Relaxed crystal structures

Sr2CuWO6 (I4/m), relaxed in PBE:
{"group": "I4/m", "cell": {"a": 5.426, "c": 8.695}, "sites": [["Sr", "4d", 0, 0.5, 0.25], ["Cu", "2a", 0, 0, 0], ["W", "2b", 0, 0, 0.5], ["O", "4e", 0, 0, 0.2774], ["O", "8h", 0.2019, 0.3054, 0]]}

Sr2MgWO6 (I4/m), relaxed in PBE:
{"group": "I4/m", "cell": {"a": 5.62, "c": 8.046}, "sites": [["Sr", "4d", 0, 0.5, 0.25], ["Mg", "2a", 0, 0, 0], ["W", "2b", 0, 0, 0.5], ["O", "4e", 0, 0, 0.2593], ["O", "8h", 0.2205, 0.2993, 0]]}

Sr2ScTaO6 (I4/m), relaxed in PBE:
{"group": "I4/m", "cell": {"a": 5.709, "c": 8.208}, "sites": [["Sr", "4d", 0, 0.5, 0.25], ["Sc", "2a", 0, 0, 0], ["Ta", "2b", 0, 0, 0.5], ["O", "4e", 0, 0, 0.2561], ["O", "8h", 0.2087, 0.3049, 0]]}

Sr2ZrTiO6 (I4/m), relaxed in PBE:
{"group": "I4/m", "cell": {"a": 5.681, "c": 8.154}, "sites": [["Sr", "4d", 0, 0.5, 0.25], ["Zr", "2a", 0, 0, 0], ["Ti", "2b", 0, 0, 0.5], ["O", "4e", 0, 0, 0.2569], ["O", "8h", 0.2135, 0.3013, 0]]}

Sr2MgUO6 (I4/m), relaxed in PBE:
{"group": "I4/m", "cell": {"a": 5.81, "c": 8.367}, "sites": [["Sr", "4d", 0, 0.5, 0.25], ["Mg", "2a", 0, 0, 0], ["U", "2b", 0, 0, 0.5], ["O", "4e", 0, 0, 0.2501], ["O", "8h", 0.1948, 0.3108, 0]]}

Sr2HfZrO6 (I4/m), relaxed in PBE:
{"group": "I4/m", "cell": {"a": 5.799, "c": 8.373}, "sites": [["Sr", "4d", 0, 0.5, 0.25], ["Zr", "2a", 0, 0, 0], ["Hf", "2b", 0, 0, 0.5], ["O", "4e", 0, 0, 0.2506], ["O", "8h", 0.1945, 0.3069, 0]]}

Sr2ScPaO6 (I4/m), relaxed in PBE:
{"group": "I4/m", "cell": {"a": 5.904, "c": 8.548}, "sites": [["Sr", "4d", 0, 0.5, 0.25], ["Sc", "2a", 0, 0, 0], ["Pa", "2b", 0, 0, 0.5], ["O", "4e", 0, 0, 0.2462], ["O", "8h", 0.1822, 0.3121, 0]]}

Sr2ScPaO6 (P21/c), relaxed in PBE:
{"group": "P2_1/n", "cell": {"a": 5.902, "b": 5.989, "c": 8.386, "beta": 90.24}, "sites": [["Sr", "4e", 0.49, 0.0381, 0.2506], ["Sc", "2a", 0, 0, 0], ["Pa", "2d", 0, 0, 0.5], ["O", "4e", 0.5875, 0.4724, 0.2528], ["O", "4e", 0.2065, 0.2881, 0.0458], ["O", "4e", 0.213, 0.292, 0.4528]]}

Sr2AlTaO6 (I4/m), relaxed in PBE:
{"group": "I4/m", "cell": {"a": 5.552, "c": 7.857}, "sites": [["Sr", "4d", 0, 0.5, 0.25], ["Al", "2a", 0, 0, 0], ["Ta", "2b", 0, 0, 0.5], ["O", "4e", 0, 0, 0.246], ["O", "8h", 0.2373, 0.2547, 0]]}

Sr2AlPaO6 (I4/m), relaxed in PBE:
{"group": "I4/m", "cell": {"a": 5.749, "c": 8.235}, "sites": [["Sr", "4d", 0, 0.5, 0.25], ["Al", "2a", 0, 0, 0], ["Pa", "2b", 0, 0, 0.5], ["O", "4e", 0, 0, 0.2361], ["O", "8h", 0.1918, 0.2811, 0]]}

Sr2InTaO6 (I4/m), relaxed in PBE:
{"group": "I4/m", "cell": {"a": 5.76, "c": 8.316}, "sites": [["Sr", "4d", 0, 0.5, 0.25], ["In", "2a", 0, 0, 0], ["Ta", "2b", 0, 0, 0.5], ["O", "4e", 0, 0, 0.26], ["O", "8h", 0.205, 0.3171, 0]]}

Sr2InPaO6 (I4/m), relaxed in PBE:
{"group": "I4/m", "cell": {"a": 5.975, "c": 8.632}, "sites": [["Sr", "4d", 0, 0.5, 0.25], ["In", "2a", 0, 0, 0], ["Pa", "2b", 0, 0, 0.5], ["O", "4e", 0, 0, 0.2496], ["O", "8h", 0.1833, 0.3204, 0]]}

Sr2HfTiO6 (I4/m), relaxed in PBE:
{"group": "I4/m", "cell": {"a": 5.67, "c": 8.131}, "sites": [["Sr", "4d", 0, 0.5, 0.25], ["Hf", "2a", 0, 0, 0], ["Ti", "2b", 0, 0, 0.5], ["O", "4e", 0, 0, 0.2563], ["O", "8h", 0.2149, 0.2986, 0]]}

Sr2YTaO6 (I4/m), relaxed in PBE:
{"group": "I4/m", "cell": {"a": 5.841, "c": 8.454}, "sites": [["Sr", "4d", 0, 0.5, 0.25], ["Y", "2a", 0, 0, 0], ["Ta", "2b", 0, 0, 0.5], ["O", "4e", 0, 0, 0.2629], ["O", "8h", 0.2029, 0.3273, 0]]}

Sr2ScUO6 (I4/m), relaxed in PBE:
{"group": "I4/m", "cell": {"a": 5.87, "c": 8.501}, "sites": [["Sr", "4d", 0, 0.5, 0.25], ["Sc", "2a", 0, 0, 0], ["U", "2b", 0, 0, 0.5], ["O", "4e", 0, 0, 0.2475], ["O", "8h", 0.1857, 0.3113, 0]]}

Sr2HfZrO6 (P21/c), relaxed in PBE:
{"group": "P2_1/n", "cell": {"a": 5.814, "b": 5.862, "c": 8.24, "beta": 89.99}, "sites": [["Sr", "4e", 0.4934, 0.0293, 0.25], ["Zr", "2a", 0, 0, 0], ["Hf", "2d", 0, 0, 0.5], ["O", "4e", 0.5732, 0.4821, 0.2493], ["O", "4e", 0.2164, 0.2847, 0.0386], ["O", "4e", 0.2149, 0.2835, 0.4614]]}
